Relaxed point defects in Ba2CeCu4O8 (Cmmm)

Each is one defect in a periodic cell, named by the atoms that it adds and removes. Nearby atoms may have rearranged, and its site needn't be the most stable one. Unless it was free, the lattice is the bulk crystal's, which may come from another functional.

One interstitial O atom (Ba4Ce2Cu8O17), relaxed in r2SCAN with the lattice free:
31
Lattice="0 -0.0002 -7.7761 -3.9311 -0.0006 11.6641 -5.894 13.4656 23.3282" pbc="T T T"
O -1.907 1.48 0.101
Cu -1.921 1.682 1.952
O -1.943 3.931 1.952
O -1.964 1.472 3.801
Cu -1.938 1.813 5.838
O -1.927 3.773 5.836
O -4.001 1.433 5.868
Ba -3.894 3.748 7.784
O -3.771 1.479 9.701
O -3.869 5.854 9.728
Cu -3.909 7.739 9.729
Ba -3.896 3.75 11.67
Cu -5.867 5.75 13.616
O -3.923 5.803 13.615
O -5.833 7.615 13.616
Cu -3.884 7.666 13.616
Ba -5.857 9.664 15.555
Cu -5.852 5.67 17.503
O -5.888 7.553 17.505
O -5.968 11.993 17.477
Ba -5.859 9.663 19.455
Ce -5.915 13.437 19.481
O -7.847 9.637 21.395
Cu -7.838 11.598 21.393
O -5.738 11.919 21.417
O -7.701 13.438 21.393
Ce -5.915 13.441 23.301
O -7.86 11.939 23.431
O -7.797 9.483 25.28
Cu -7.818 11.731 25.28
O -7.806 11.933 27.13
